Relaxed surfaces of In2SiCdAs4 (I-4)

Miller indices refer to the conventional cell with roughly a = 5.9 Å, c = 11.8 Å. A slab's termination, or an adsorbate's site, needn't be the most stable one. Unless it was free, the lattice is the bulk crystal's, which may come from another functional.

A (102) slab (20 As, 5 Cd, 10 In and 5 Si atoms), relaxed in r2SCAN+rVV10 with the first 8 atoms held:
40
Lattice="5.9098 0 0 0 16.7328 0 0 0 23.043" pbc="T T F"
As 4.558 4.232 11.373
In 2.955 2.105 11.524
Cd 2.955 6.288 11.524
As 4.3 8.525 11.492
Si 2.955 10.471 11.524
In 2.955 14.654 11.524
As 4.307 12.412 11.56
As 4.564 16.715 11.67
As 4.616 8.382 6.928
As 4.359 16.545 7.022
As 4.627 12.886 7.117
As 4.83 4.175 7.327
Cd 3.459 10.591 7.67
In 3.333 2.076 7.81
In 3.335 6.323 7.837
Si 3.392 14.651 7.89
Cd 5.784 0.014 9.299
In 5.792 8.434 9.275
As 1.559 14.714 9.299
As 1.315 2.218 9.428
Si 0.012 4.197 9.417
In 0.024 12.516 9.433
As 1.29 6.177 9.493
As 1.626 10.414 9.541
As 1.557 10.598 13.449
In 0.03 8.455 13.585
As 1.295 14.761 13.578
Si 5.909 0.017 13.66
As 1.393 1.94 13.676
In 5.871 4.126 13.681
As 1.524 6.264 13.731
Cd 5.701 12.582 13.85
Si 3.365 6.298 15.086
Cd 3.421 2.077 15.311
In 3.37 10.452 15.308
In 3.352 14.663 15.252
As 4.913 16.721 15.775
As 4.429 4.444 15.888
As 4.526 8.149 15.873
As 4.511 12.549 16.241

A (110) slab (12 As, 3 Cd, 6 In and 3 Si atoms), relaxed in r2SCAN+rVV10 with the first 8 atoms held:
24
Lattice="7.248 0 0 -2.4293 6.8288 0 0 0 25.014" pbc="T T F"
In 0 0 11.374
As 2.453 1.049 11.379
Si 2.409 3.414 11.374
As 4.653 4.166 11.369
As 1.269 4.225 13.281
Cd 3.624 0 13.463
In -1.215 3.414 13.463
As 6.102 0.803 13.645
As 4.943 4.437 6.784
As 2.342 0.628 6.946
In 2.754 3.198 7.675
Si -2.123 6.555 7.683
As 6.127 0.865 9.084
Cd 5.928 3.523 9.147
In 3.632 0.012 9.248
As 1.205 4.226 9.503
As 2.233 0.792 15.547
As 4.834 4.461 15.545
Si 7.234 0.014 15.598
In 2.358 3.456 15.648
Cd -0.824 3.264 17.219
In 1.481 6.494 17.189
As 6.28 0.675 17.605
As 1.472 4.089 18.035

A (211) slab (16 As, 4 Cd, 8 In and 4 Si atoms), relaxed in r2SCAN+rVV10 with the first 12 atoms held:
32
Lattice="7.248 0 0 0.02 11.0628 0 0 0 24.191" pbc="T T F"
As 4.882 5.353 10.151
In 2.429 6.323 10.552
As 3.692 1.697 10.725
Cd 1.215 2.372 11.197
As 2.263 8.787 11.562
Si 0.02 9.484 11.842
As 1.289 4.714 12.349
In 6.053 5.534 12.487
As 0.044 0.613 12.731
In 4.839 1.583 13.132
As 6.122 8.02 13.305
Cd 3.644 8.695 13.777
As 3.581 2.479 7.207
As 2.796 0.093 7.374
In 1.591 4.07 7.847
As 1.71 6.608 7.982
In 0.444 0.131 8.517
As 6.999 2.588 8.921
Cd 6.596 6.864 8.911
Si 4.741 3.118 9.256
As 6.174 9.401 9.713
In 3.642 10.326 9.803
As 4.605 4.095 14.141
Si 2.339 4.848 14.474
As 3.789 11.003 14.955
In 1.36 1.045 15.1
In 0.518 8.243 15.354
As 2.704 6.903 15.587
Cd 6.204 3.279 16.002
As 1.524 3.439 16.17
Si 5.537 0.693 16.262
As 0.081 10.413 16.808

A (121) slab (16 As, 4 Cd, 8 In and 4 Si atoms), relaxed in r2SCAN+rVV10 with the first 13 atoms held:
32
Lattice="7.248 0 0 -0.02 11.0628 0 0 0 24.3415" pbc="T T F"
As 3.55 4.847 10.244
In 4.819 9.48 10.414
As 2.366 8.507 10.806
Cd 3.624 2.368 11.059
As 1.146 1.556 11.194
Si 2.409 6.318 11.704
As 0.166 5.624 11.993
In 1.195 10.269 12.349
As 5.959 9.587 12.824
In 0 3.157 12.994
As 4.795 2.184 13.386
Cd 6.033 7.108 13.639
As 3.556 6.296 13.774
As 0.966 0.209 7.462
In 3.208 1.485 7.723
As 6.858 3.725 8.024
In 2.187 4.047 8.182
As 5.705 7.925 8.491
Cd 0.738 9.04 8.789
Si 7.22 1.611 9.069
As 5.028 0.827 9.427
In 6.071 5.656 9.663
Si 4.87 0.072 14.397
As 2.528 10.252 14.704
In 3.76 3.958 14.95
In 1.86 7.684 15.168
As 1.338 3.109 15.34
Cd 0.739 0.614 15.887
Si 7 4.485 16.196
As 6.898 6.788 16.31
As 5.53 0.705 16.668
As 5.233 3.21 17.068

A (233) slab (28 As, 7 Cd, 14 In and 7 Si atoms), relaxed in r2SCAN+rVV10 with the first 19 atoms held:
56
Lattice="11.0628 0 0 4.7618 12.3505 0 0 0 24.7278" pbc="T T F"
Cd 13.45 7.598 10.726
As 10.187 4.028 10.917
Si 9.497 6.283 11.104
As 6.222 2.438 11.428
In 5.544 4.967 11.483
As 2.56 1.169 11.731
In 1.592 3.652 11.861
As 14.271 12.234 11.854
Cd 8.702 2.336 12.239
As 10.2 11.116 12.431
Si 4.749 1.02 12.618
As 6.235 9.527 12.942
In 5.558 12.055 12.996
As 13.636 8.257 13.245
As 9.522 6.972 13.367
In 12.668 10.74 13.375
Cd 8.715 9.424 13.753
As 5.452 5.853 13.945
Si 4.762 8.109 14.132
As 7.948 3.018 7.022
As 12.238 3.983 7.007
As 4.156 1.823 7.547
As 10.951 0.273 8.299
Cd 7.501 5.085 8.29
In 10.154 2.734 8.448
Si 2.985 3.511 8.388
In 11.706 5.905 8.543
As 12.195 11.537 8.488
As 7.898 10.317 8.557
In 6.519 1.654 8.823
Cd 2.436 0.431 9.137
As 3.855 9.127 9.175
Si 14.266 11.345 9.635
In 10.15 10.539 9.787
As 10.864 7.81 9.975
As 3.19 5.013 10.206
In 6.266 9.161 10.225
As 7.269 6.59 10.289
As 12.316 4.241 14.478
In 11.842 6.831 14.625
As 8.827 3.029 14.817
As 4.682 1.717 14.893
Cd 3.757 4.174 14.869
In 7.967 5.566 14.924
As 0.439 0.632 15.504
In 7.154 1.228 15.56
In 2.927 0.09 15.996
Si 10.945 2.967 16.017
Si 10.226 9.819 16.079
As 12.307 11.084 16.052
Cd 15.002 10.831 16.279
As 4.611 8.359 16.475
In 7.169 8.648 16.882
As 10.884 7.723 16.959
As 8.719 6.595 17.266
As 8.662 10.712 17.627

A (211) slab (32 As, 8 Cd, 16 In and 8 Si atoms), relaxed in r2SCAN+rVV10 with the first 24 atoms held:
64
Lattice="11.0628 0 0 -0.0262 14.496 0 0 0 24.698" pbc="T T F"
In 6.314 4.83 10.552
In 6.301 12.078 10.552
As 1.691 3.559 10.725
As 1.678 10.807 10.725
Cd 2.361 6.038 11.197
Cd 2.348 13.286 11.197
As 8.778 5.001 11.562
As 8.764 12.249 11.562
Si 9.471 7.245 11.842
Si 9.458 14.493 11.842
As 4.703 5.968 12.349
As 4.69 13.216 12.349
In 5.531 1.205 12.487
In 5.518 8.453 12.487
As 0.6 7.205 12.731
As 0.587 14.453 12.731
In 1.579 2.412 13.132
In 1.565 9.66 13.132
As 8.018 1.141 13.305
As 8.005 8.389 13.305
Cd 8.688 3.62 13.777
Cd 8.675 10.868 13.777
As 4.042 2.583 14.142
As 4.029 9.831 14.142
As 2.398 10.88 7.23
As 0.034 11.714 7.397
As 9.535 4.94 7.562
In 4.204 5.061 7.744
In 3.982 12.87 7.916
As 7.06 5.474 7.958
As 6.539 12.782 7.995
In 10.965 6.921 8.531
In 0.161 14.061 8.562
As 2.489 7.29 8.773
As 2.628 0.33 8.944
Cd 6.908 0.64 8.921
Cd 6.837 7.861 8.905
Si 3.229 2.63 9.189
Si 2.956 9.579 9.228
As 9.426 1.1 9.734
In 10.271 3.682 9.787
As 9.285 8.481 9.822
In 10.306 10.914 9.829
As 5.248 9.583 10.043
As 5.413 2.377 10.152
Si 4.631 12.093 14.434
Si 4.785 4.861 14.456
As 0.009 3.688 14.96
As 11.029 10.695 15.117
In 0.792 13.253 15.144
In 1.063 6.239 15.186
In 7.983 6.654 15.327
As 6.873 11.9 15.401
In 8.293 14.178 15.486
As 6.795 4.404 15.59
Cd 5.102 8.209 15.949
Cd 3.165 1.009 16.007
As 3.572 6.002 16.128
Si 9.489 9.293 16.121
As 3.246 12.914 16.144
Si 0.672 1.901 16.254
As 10.1 7.211 16.826
As 7.308 9.94 16.909
As 10.42 0.127 16.972

A (001) slab (12 As, 3 Cd, 6 In and 3 Si atoms), relaxed in r2SCAN+rVV10 with the first 14 atoms held:
24
Lattice="5.9098 0 0 0 5.9098 0 0 0 32.1462" pbc="T T F"
As 4.3 1.603 11.551
As 1.61 4.307 11.551
Cd 2.955 0 13.112
In 0 2.955 13.112
As 1.352 1.345 14.674
As 4.558 4.564 14.674
Si 0 0 16.073
In 2.955 2.955 16.073
As 4.564 1.352 17.473
As 1.345 4.558 17.473
In 2.955 0 19.034
Cd 0 2.955 19.034
As 1.603 1.61 20.596
As 4.307 4.3 20.596
Cd 0 2.955 8.242
As 1.909 1.362 8.66
As 4.001 4.547 8.66
In 0 0 10.077
Si 2.955 2.955 10.121
In 0 0 21.996
Si 2.955 2.955 22.004
As 3.996 1.36 23.516
As 1.914 4.55 23.516
In 0 2.955 23.798

A (130) slab (48 As, 12 Cd, 24 In and 12 Si atoms), relaxed in r2SCAN+rVV10:
96
Lattice="11.8441 0 0 0 18.6885 0 0 0 25.5931" pbc="T T F"
As 10.151 4.206 7.245
As 8.301 2.564 7.548
As 3.763 12.947 7.548
As 1.441 2.279 7.946
Si 1.05 9.472 8.147
As 7.185 11.375 8.133
Cd 9.591 6.49 8.342
In 11.64 0.434 8.439
As 1.663 11.728 8.389
In 8.859 13.436 8.382
Cd 3.277 15.417 8.442
As 4.552 17.675 8.448
In 2.665 7.368 8.658
As 10.706 8.842 8.907
Si 11.716 3.772 8.995
As 4.861 8.623 9.112
In 6.637 3.62 9.226
Si 5.568 12.777 9.229
As 10.133 17.274 9.206
In 11.508 13.258 9.414
In 3.008 0.723 9.625
Cd 8.857 1.033 9.738
As 6.946 14.705 9.72
As 1.226 5.561 9.886
As 7.45 6.054 9.929
In 8.792 10.392 10.017
As 1.251 15.174 10.164
Cd 2.965 10.157 10.285
As 4.582 2.691 10.675
In 5.636 16.884 10.696
As 10.515 2.893 10.801
Si 5.941 7.589 10.947
Si 11.663 16.874 10.991
In 11.689 7.554 11.102
As 4.397 12.105 11.148
As 10.298 12.05 11.446
As 7.228 0.164 11.639
Cd 3.015 4.603 11.577
As 1.411 18.525 11.637
In 8.893 4.739 11.748
Cd 8.58 14.135 11.802
As 7.458 9.146 11.898
In 2.75 13.996 12.027
As 1.294 9.487 12.184
Si 5.841 1.874 12.509
As 4.433 6.622 12.498
In 0.171 1.908 12.687
As 10.332 15.933 12.704
In 6.093 11.174 12.906
As 4.41 15.837 12.889
As 10.356 6.46 13.095
Si 11.764 11.208 13.084
As 7.216 3.595 13.409
In 8.672 17.774 13.566
As 1.536 3.936 13.696
In 2.971 8.343 13.845
Cd 2.658 17.635 13.791
Cd 8.937 8.479 14.016
As 1.306 12.918 13.954
As 7.333 13.245 13.956
As 4.376 1.032 14.147
As 10.319 0.977 14.445
In 5.767 5.528 14.491
Si 0.019 5.493 14.646
Si 5.741 14.897 14.602
As 4.593 10.189 14.792
As 10.504 10.391 14.919
In 11.558 14.886 14.897
Cd 8.887 2.925 15.308
As 7.173 16.596 15.429
In 2.87 2.69 15.576
As 1.528 7.028 15.665
As 7.148 7.521 15.707
Cd 2.935 12.049 15.855
As 1.023 17.065 15.874
In 8.931 12.359 15.968
In 5.586 18.513 16.179
Si 11.49 0.305 16.364
In 0.715 9.462 16.368
As 4.211 14.497 16.388
As 10.784 4.459 16.481
Si 5.794 9.31 16.598
As 4.784 4.24 16.686
In 8.588 5.714 16.935
As 10.474 14.096 17.145
As 7.585 1.354 17.204
In 5.718 12.648 17.154
Cd 9.199 16.353 17.151
In 2.937 18.334 17.211
Cd 3.669 6.592 17.251
Si 6.972 3.609 17.447
As 1.263 1.707 17.46
As 7.363 10.803 17.647
As 9.685 0.135 18.045
As 2.379 10.518 18.045
As 4.229 8.876 18.348

A (130) slab (72 As, 18 Cd, 36 In and 18 Si atoms), relaxed in r2SCAN+rVV10:
144
Lattice="11.8441 0 0 0 18.6885 0 0 0 31.1996" pbc="T T F"
As 10.147 4.137 7.363
As 3.799 12.997 7.487
As 8.273 2.526 7.649
As 1.47 2.29 8.035
As 7.213 11.427 8.005
Si 1.033 9.476 8.089
As 1.676 11.738 8.297
In 8.904 13.474 8.267
Cd 9.564 6.448 8.39
Cd 3.369 15.474 8.398
In 11.651 0.449 8.483
As 4.604 17.752 8.542
In 2.639 7.346 8.594
As 10.689 8.827 8.858
As 4.863 8.551 9.019
Si 11.726 3.733 9.114
Si 5.618 12.807 9.152
As 10.147 17.284 9.238
In 6.616 3.571 9.349
In 11.551 13.315 9.305
As 6.993 14.748 9.615
In 3.013 0.75 9.738
Cd 8.86 1.007 9.818
As 1.263 5.55 9.906
In 8.769 10.417 9.909
As 7.437 6.021 9.988
As 1.287 15.248 10.068
Cd 3.019 10.158 10.159
In 5.746 16.904 10.736
As 4.59 2.667 10.868
As 10.516 2.829 10.918
Si 5.894 7.581 10.911
In 11.722 7.563 11.048
Si 11.696 16.888 11.006
As 4.418 12.117 11.056
As 10.321 12.068 11.295
Cd 3.02 4.636 11.673
Cd 8.585 14.119 11.69
As 1.385 18.564 11.722
As 7.299 0.171 11.782
In 8.876 4.68 11.807
As 7.332 9.25 11.775
In 2.813 14.044 11.88
As 1.36 9.501 12.063
As 4.503 6.622 12.564
Si 5.895 1.857 12.687
As 10.321 15.9 12.659
In 0.081 1.86 12.906
Si 11.804 11.221 12.909
As 4.528 15.786 12.881
As 10.36 6.467 13.006
In 5.981 11.222 12.955
As 7.291 3.564 13.575
As 1.48 3.954 13.744
Cd 8.857 8.478 13.737
As 1.337 12.94 13.743
Cd 2.899 17.67 13.677
In 8.798 17.771 13.667
In 2.992 8.393 13.795
As 7.337 13.308 13.864
As 4.466 0.987 14.368
Si 0.024 5.62 14.615
In 5.915 5.614 14.577
As 10.444 10.342 14.608
In 11.715 14.932 14.729
Si 5.863 14.983 14.664
As 10.407 0.828 14.822
As 4.534 10.198 14.914
In 2.979 2.781 15.549
Cd 8.861 2.807 15.544
As 7.261 16.699 15.524
As 1.378 7.316 15.551
As 7.3 7.635 15.649
Cd 2.939 12.144 15.656
In 8.901 12.17 15.651
As 1.339 16.94 15.675
As 10.456 4.753 16.286
As 4.484 14.123 16.378
In 5.793 0.019 16.471
Si 11.785 18.657 16.535
As 4.522 4.609 16.591
Si 5.946 9.33 16.584
In 11.837 9.337 16.623
As 10.388 13.964 16.832
As 1.415 1.643 17.336
In 8.914 6.558 17.405
As 7.259 2.011 17.456
Cd 2.935 6.472 17.463
As 7.402 10.997 17.456
In 2.876 15.868 17.533
Cd 8.821 15.97 17.523
As 1.369 11.387 17.625
In 0.059 3.729 18.245
As 4.438 8.484 18.194
Si 5.882 3.73 18.291
In 6.003 13.091 18.294
As 10.45 17.854 18.318
Si 11.817 13.093 18.512
As 4.399 17.74 18.541
As 10.425 8.329 18.635
As 7.282 5.45 19.137
In 8.735 0.907 19.32
As 1.41 5.701 19.424
In 2.954 10.27 19.393
As 1.377 14.78 19.417
Cd 2.663 0.832 19.51
Cd 8.942 10.315 19.527
As 7.307 15.075 19.478
As 4.399 2.883 19.904
As 10.34 2.833 20.144
In 5.8 7.387 20.152
Si 5.774 16.751 20.194
Si 11.816 7.37 20.289
As 4.594 12.122 20.282
As 10.512 12.284 20.332
In 11.668 16.735 20.463
Cd 8.941 4.793 21.04
As 7.209 18.391 21.132
As 1.515 8.93 21.212
In 2.847 4.534 21.29
As 7.185 9.401 21.293
Cd 2.938 13.944 21.382
In 8.935 14.2 21.461
As 1.071 0.203 21.585
In 5.629 1.636 21.894
In 0.694 11.38 21.851
Si 11.54 2.144 22.048
As 4.225 16.355 21.962
Si 5.804 11.218 22.085
As 10.785 6.399 22.181
As 4.767 6.123 22.342
In 8.561 7.605 22.606
In 5.729 14.502 22.717
As 10.527 15.887 22.658
Cd 3.642 8.503 22.809
Cd 9.291 18.165 22.802
In 2.982 1.476 22.933
As 7.598 3.213 22.903
Si 6.955 5.475 23.11
As 1.29 3.524 23.194
As 7.392 12.66 23.165
As 2.351 12.425 23.55
As 9.721 1.954 23.713
As 4.225 10.814 23.837

A (231) slab (28 As, 7 Cd, 14 In and 7 Si atoms), relaxed in r2SCAN+rVV10 with the first 24 atoms held:
56
Lattice="7.248 0 0 -2.4493 17.576 0 0 0 26.9772" pbc="T T F"
Si 0 0.994 11.249
As 1.121 10.695 11.213
As 5.005 0.265 11.432
As 5.965 7.3 11.669
Cd 1.195 8.123 11.655
In 2.389 15.253 12.061
As -0.064 14.233 12.306
In 6.033 4.807 12.467
As 3.55 4.063 12.836
Si -0.02 11.937 12.873
As 4.985 11.208 13.056
As 1.146 0.667 13.293
Cd 3.624 1.49 13.279
In 4.819 8.62 13.684
As 2.366 7.6 13.929
In -1.235 15.75 14.09
Si 2.409 5.304 14.496
As 3.53 15.006 14.46
As 0.166 4.575 14.68
As 1.126 11.61 14.916
Cd 3.604 12.433 14.902
In 0 1.987 15.308
As 4.795 0.967 15.553
In 1.195 9.117 15.714
In 4.952 16.263 6.916
As 2.018 16.271 7.153
As -0.134 13.346 7.837
Si 1.812 14.4 8.415
As 4.514 9.834 8.841
In -0.475 11.164 9.222
In 1.164 17.513 9.278
As -1.43 17.47 9.4
As 2.406 6.894 9.478
Cd -1.178 14.834 9.947
As 3.499 13.947 9.978
Si 4.362 7.882 10.108
As -0.243 3.272 10.443
In 2.009 4.625 10.804
In 3.602 11.451 10.811
As 6.005 8.405 16.096
Cd 5.627 5.8 16.165
Si 2.338 16.219 16.154
As 0.064 15.564 16.336
As 3.215 5.073 16.689
In -0.137 12.996 16.835
In 3.094 2.452 16.861
As 4.677 12.081 17.14
Si 4.961 9.85 17.703
Cd -1.775 16.857 17.736
As 0.805 1.863 17.82
As 2.996 8.546 17.832
As 3.098 15.876 18.341
In 2.756 13.224 18.508
Cd 1.408 9.957 19.106
As 0.274 12.537 19.436
As -1.023 10.307 19.749

A (132) slab (48 As, 12 Cd, 24 In and 12 Si atoms), relaxed in r2SCAN+rVV10 with the first 38 atoms held:
96
Lattice="14.496 0 0 2.3894 16.0119 0 0 0 25.1083" pbc="T T F"
As 5.005 1.543 10.607
As 12.253 1.543 10.607
As 3.55 5.588 10.789
As 10.798 5.588 10.789
As 2.366 9.29 10.754
As 9.614 9.29 10.754
Cd 3.624 3.272 11.993
Cd 10.872 3.272 11.993
Si 2.409 7.275 11.993
Si 9.657 7.275 11.993
In 8.443 11.278 11.993
In 15.691 11.278 11.993
In 7.228 15.281 11.993
In 14.476 15.281 11.993
As 1.146 2.492 12.257
As 8.394 2.492 12.257
As 7.414 6.636 12.39
As 14.662 6.636 12.39
As 4.775 14.384 12.537
As 12.023 14.384 12.537
As 5.959 10.681 12.572
As 13.207 10.681 12.572
In 1.215 0.36 13.775
In 8.463 0.36 13.775
In 7.248 4.363 13.775
In 14.496 4.363 13.775
Cd 6.033 8.365 13.775
Cd 13.281 8.365 13.775
Si 4.819 12.368 13.775
Si 12.067 12.368 13.775
As 3.556 7.586 14.039
As 10.804 7.586 14.039
As 2.575 11.73 14.172
As 9.823 11.73 14.172
As 4.795 3.465 14.319
As 12.043 3.465 14.319
As 8.369 15.775 14.354
As 15.617 15.775 14.354
As 16.128 11.615 7.55
As 7.639 15.106 7.509
As 5.561 8.244 8.426
As 12.986 8.249 8.429
As 4.852 12.303 8.458
Cd 15.264 9.387 8.649
As 12.281 12.341 8.556
As 8.09 0.437 8.733
As 0.932 0.52 8.705
In 3.504 0.641 8.671
As 6.858 4.04 8.745
As 13.965 3.979 8.745
In 10.372 1.767 8.783
In 9.426 4.427 8.904
Si 14.545 12.507 8.871
Si 6.835 13.454 8.869
Cd 7.882 8.843 8.996
In 1.686 4.962 9.25
In 6.119 6.229 10.047
Cd 3.787 14.219 10.034
Cd 11.105 14.211 10.031
In 13.26 6.327 10.124
In 12.168 10.132 10.101
In 4.847 10.201 10.145
Si 7.232 2.131 10.154
Si 14.52 2.112 10.191
As 8.494 13.415 10.514
As 15.778 13.502 10.59
Cd 15.452 13.417 15.498
Si 4.848 1.366 15.617
Si 12.144 1.563 15.62
In 10.852 5.449 15.571
In 3.78 5.509 15.568
In 2.34 9.304 15.591
Cd 8.47 13.494 15.707
In 10.345 9.604 15.777
As 5.852 12.728 15.877
As 9.871 0.987 15.981
As 7.682 8.841 15.98
As 13.023 12.499 15.983
As 2.577 0.645 16.051
As 1.349 4.743 16.079
As 8.278 4.945 16.218
As 14.297 8.516 16.317
Si 6.934 6.819 16.636
Si 14.235 6.246 16.684
In 5.642 10.277 16.704
In 3.682 14.234 16.795
In 11.544 14.579 16.789
Cd 0.823 2.321 16.936
Cd 7.917 2.463 17.014
As 12.859 2.553 17.731
As 12.471 5.084 17.71
As 4.893 6.61 17.734
As 5.906 1.067 17.779
As 3.838 8.847 17.844
In 12.462 10.266 17.85
As 9.22 14.752 17.96

A (132) slab (48 As, 12 Cd, 24 In and 12 Si atoms), relaxed in r2SCAN+rVV10 with the first 38 atoms held:
96
Lattice="14.496 0 0 2.3894 16.0119 0 0 0 25.1083" pbc="T T F"
As 5.005 1.543 10.607
As 12.253 1.543 10.607
As 3.55 5.588 10.789
As 10.798 5.588 10.789
As 2.366 9.29 10.754
As 9.614 9.29 10.754
Cd 3.624 3.272 11.993
Cd 10.872 3.272 11.993
Si 2.409 7.275 11.993
Si 9.657 7.275 11.993
In 8.443 11.278 11.993
In 15.691 11.278 11.993
In 7.228 15.281 11.993
In 14.476 15.281 11.993
As 1.146 2.492 12.257
As 8.394 2.492 12.257
As 7.414 6.636 12.39
As 14.662 6.636 12.39
As 4.775 14.384 12.537
As 12.023 14.384 12.537
As 5.959 10.681 12.572
As 13.207 10.681 12.572
In 1.215 0.36 13.775
In 8.463 0.36 13.775
In 7.248 4.363 13.775
In 14.496 4.363 13.775
Cd 6.033 8.365 13.775
Cd 13.281 8.365 13.775
Si 4.819 12.368 13.775
Si 12.067 12.368 13.775
As 3.556 7.586 14.039
As 10.804 7.586 14.039
As 2.575 11.73 14.172
As 9.823 11.73 14.172
As 4.795 3.465 14.319
As 12.043 3.465 14.319
As 8.369 15.775 14.354
As 15.617 15.775 14.354
As 16.057 11.622 7.513
As 7.576 15.075 7.459
As 5.561 8.238 8.43
As 12.983 8.243 8.433
As 4.867 12.294 8.49
Cd 15.255 9.393 8.649
As 12.236 12.336 8.568
As 0.929 0.518 8.714
As 8.121 0.452 8.737
In 3.503 0.621 8.675
As 6.872 4.042 8.743
As 13.965 3.977 8.744
In 10.385 1.778 8.782
In 9.448 4.431 8.88
Si 14.498 12.502 8.856
Si 6.825 13.446 8.871
Cd 7.882 8.84 8.996
In 1.687 4.95 9.253
In 6.123 6.22 10.046
Cd 3.767 14.212 10.034
Cd 11.091 14.222 10.034
In 13.259 6.321 10.124
In 12.162 10.126 10.102
Si 7.238 2.132 10.151
Si 14.518 2.111 10.192
In 4.849 10.188 10.153
As 8.488 13.419 10.51
As 15.751 13.489 10.571
Cd 15.463 13.42 15.504
Si 4.848 1.366 15.618
Si 12.144 1.563 15.621
In 10.85 5.447 15.571
In 3.777 5.508 15.567
In 2.344 9.308 15.589
In 10.301 9.592 15.748
Cd 8.47 13.497 15.71
As 5.852 12.729 15.878
As 9.871 0.988 15.982
As 7.661 8.843 15.993
As 13.029 12.51 15.983
As 2.576 0.648 16.052
As 1.346 4.745 16.081
As 8.276 4.945 16.222
As 14.303 8.514 16.317
Si 6.931 6.815 16.646
Si 14.231 6.243 16.689
In 5.627 10.286 16.719
In 3.686 14.24 16.796
In 11.543 14.584 16.795
Cd 0.822 2.323 16.939
Cd 7.918 2.462 17.017
As 12.859 2.553 17.734
As 12.467 5.083 17.714
As 4.887 6.608 17.737
As 5.905 1.068 17.782
In 12.434 10.253 17.763
As 3.829 8.844 17.85
As 9.219 14.753 17.964

A (231) slab (28 As, 7 Cd, 14 In and 7 Si atoms), relaxed in r2SCAN+rVV10 with the first 21 atoms held:
56
Lattice="7.248 0 0 -2.4493 17.576 0 0 0 25.3536" pbc="T T F"
As -0.044 3.29 10.682
In 3.604 11.44 10.843
Si 0 0.994 11.249
As 1.121 10.695 11.213
As 5.005 0.265 11.432
As 5.965 7.3 11.669
Cd 1.195 8.123 11.655
In 2.389 15.253 12.061
As -0.064 14.233 12.306
In 6.033 4.807 12.467
As 3.55 4.063 12.836
Si -0.02 11.937 12.873
As 4.985 11.208 13.056
As 1.146 0.667 13.293
Cd 3.624 1.49 13.279
In 4.819 8.62 13.684
As 2.366 7.6 13.929
In -1.235 15.75 14.09
Si 2.409 5.304 14.496
As 3.53 15.006 14.46
As 0.166 4.575 14.68
As 2.028 16.421 7.226
In 4.865 16.568 7.235
As 5.714 6.584 7.705
As -0.116 13.5 7.835
As 3.376 3.02 8.131
In 0.836 6.94 8.398
Si 1.828 14.539 8.473
Cd 5.635 4.071 8.739
As 4.575 9.979 8.816
In 3.756 0.628 9.128
In -0.419 11.304 9.183
Si 4.897 7.772 9.605
As -1.247 17.454 9.573
As 2.76 6.751 9.986
As 3.495 13.95 9.994
Cd -1.192 14.844 9.983
In 2.527 3.994 10.393
As 1.209 11.601 14.86
Cd 3.719 12.469 15.051
In 0.036 1.948 15.384
As 4.818 0.928 15.599
In 1.28 9.132 15.802
Cd 5.609 5.791 16.122
As 6.006 8.414 16.09
Si 2.416 16.172 16.191
As 0.116 15.55 16.382
In -0.342 12.961 16.477
As 3.211 5.101 16.695
In 3.154 2.459 16.885
Si 4.478 9.861 17.133
As 4.672 12.156 17.561
Cd -1.782 16.904 17.701
As 0.875 1.886 17.882
As 2.699 8.82 17.975
As 3.446 15.363 18.094

A (231) slab (28 As, 7 Cd, 14 In and 7 Si atoms), relaxed in r2SCAN+rVV10 with the first 21 atoms held:
56
Lattice="7.248 0 0 -2.4493 17.576 0 0 0 25.3536" pbc="T T F"
As -0.044 3.29 10.682
In 3.604 11.44 10.843
Si 0 0.994 11.249
As 1.121 10.695 11.213
As 5.005 0.265 11.432
As 5.965 7.3 11.669
Cd 1.195 8.123 11.655
In 2.389 15.253 12.061
As -0.064 14.233 12.306
In 6.033 4.807 12.467
As 3.55 4.063 12.836
Si -0.02 11.937 12.873
As 4.985 11.208 13.056
As 1.146 0.667 13.293
Cd 3.624 1.49 13.279
In 4.819 8.62 13.684
As 2.366 7.6 13.929
In -1.235 15.75 14.09
Si 2.409 5.304 14.496
As 3.53 15.006 14.46
As 0.166 4.575 14.68
As 2.017 16.414 7.224
In 4.793 16.586 7.342
As 5.719 6.589 7.7
As -0.121 13.494 7.827
As 3.378 3.029 8.128
In 0.838 6.936 8.406
Si 1.822 14.522 8.474
Cd 5.639 4.081 8.738
As 4.575 9.98 8.811
In 3.775 0.647 9.124
In -0.415 11.292 9.185
Si 4.902 7.773 9.603
As -1.22 17.436 9.6
As 2.765 6.752 9.991
As 3.491 13.95 9.99
Cd -1.184 14.817 9.99
In 2.529 3.996 10.398
As 1.282 11.502 14.789
Cd 3.78 12.473 15.107
In 0.046 1.956 15.392
As 4.832 0.948 15.589
In 1.229 9.03 15.848
Cd 5.602 5.814 16.113
As 5.886 8.463 16.118
Si 2.424 16.203 16.172
As 0.157 15.519 16.345
In -0.083 12.898 16.505
As 3.207 5.091 16.686
In 3.158 2.466 16.877
Si 4.438 10.042 17.162
As 4.896 12.271 17.575
Cd -1.738 16.847 17.678
As 0.897 1.834 17.88
As 2.439 9.617 18.053
As 3.443 15.36 18.071

A (100) slab (16 As, 4 Cd, 8 In and 4 Si atoms), relaxed in r2SCAN+rVV10:
32
Lattice="5.9098 0 0 0 11.8441 0 0 0 26.4502" pbc="T T F"
As 2.197 3.633 7.136
As 3.791 1.772 7.459
Cd 0.101 2.857 8.569
In 0.944 10.029 8.705
In 2.633 5.297 9.093
Si 3.137 0.488 9.251
As 4.382 10.514 10.032
As 1.156 7.274 10.059
As 1.367 1.394 10.402
As 4.727 4.394 10.405
Cd 2.882 8.755 11.454
Si 0.072 5.922 11.694
In 2.993 2.956 11.823
In 5.768 11.736 11.977
As 4.575 7.351 12.932
As 1.288 4.446 13.146
As 1.667 10.368 13.304
As 4.29 1.429 13.519
In 3.097 5.814 14.473
In 5.872 8.879 14.627
Si 2.883 0 14.756
Cd 0.072 2.833 14.996
As 1.588 7.316 16.049
As 4.137 10.317 16.045
As 1.799 1.352 16.391
As 4.483 4.592 16.419
Si 5.728 6.41 17.199
In 0.322 11.219 17.357
In 2.011 4.107 17.745
Cd 2.854 8.779 17.881
As 5.074 7.694 18.992
As 0.757 9.555 19.314
